Relaxed crystal structures

Tl5CrCl8 (Cmmm), relaxed in r2SCAN+U+rVV10:
{"group": "Cmmm", "cell": {"a": 8.876, "b": 12.305, "c": 8.805}, "sites": [["Tl", "2a", 0, 0, 0], ["Tl", "8m", 0.25, 0.25, 0.2475], ["Cr", "2d", 0, 0, 0.5], ["Cl", "4i", 0, 0.259, 0], ["Cl", "4j", 0, 0.1932, 0.5], ["Cl", "8o", 0.1903, 0, 0.3108]]}

Tl4CrMoCl8 (P4mm), relaxed in r2SCAN+U+rVV10:
{"group": "P4mm", "cell": {"a": 7.215, "c": 7.676}, "sites": [["Cr", "1a", 0, 0, 0.175], ["Mo", "1a", 0, 0, 0.7034], ["Cl", "4d", 0.2316, 0.2316, 0.1832], ["Cl", "4d", 0.2434, 0.2434, 0.6926], ["Tl", "1b", 0.5, 0.5, -0.0552], ["Tl", "1b", 0.5, 0.5, 0.4373], ["Tl", "2c", 0.5, 0, 0.4341]]}

CrNbCl6 (C2/m), relaxed in r2SCAN+U+rVV10:
{"group": "C2/m", "cell": {"a": 6.232, "b": 10.658, "c": 6.111, "beta": 83.24}, "sites": [["Cr", "2a", 0, 0, 0], ["Nb", "2c", 0, 0, 0.5], ["Cl", "4i", 0.3333, 0, 0.271], ["Cl", "8j", 0.8615, 0.1569, 0.2585]]}

CrWCl6 (R3), relaxed in r2SCAN+U+rVV10:
{"group": "R3", "cell": {"a": 6.141, "c": 17.206}, "sites": [["Cr", "3a", 0, 0, 0.3333], ["W", "3a", 0, 0, 0.6661], ["Cl", "9b", 0.3107, 0.3198, 0.2546], ["Cl", "9b", 0.0117, 0.3215, 0.4119]]}

CrWCl6 (P2/m), relaxed in r2SCAN+U+rVV10:
{"group": "P2/m", "cell": {"a": 6.137, "b": 10.547, "c": 6.121, "beta": 108.95}, "sites": [["W", "2i", 0, 0.1671, 0], ["Cr", "2j", 0.5, 0.337, 0], ["Cl", "2m", 0.2361, 0, 0.2485], ["Cl", "2n", 0.7199, 0.5, 0.2315], ["Cl", "4o", 0.2592, 0.3304, 0.2323], ["Cl", "4o", 0.7417, 0.1805, 0.2341]]}
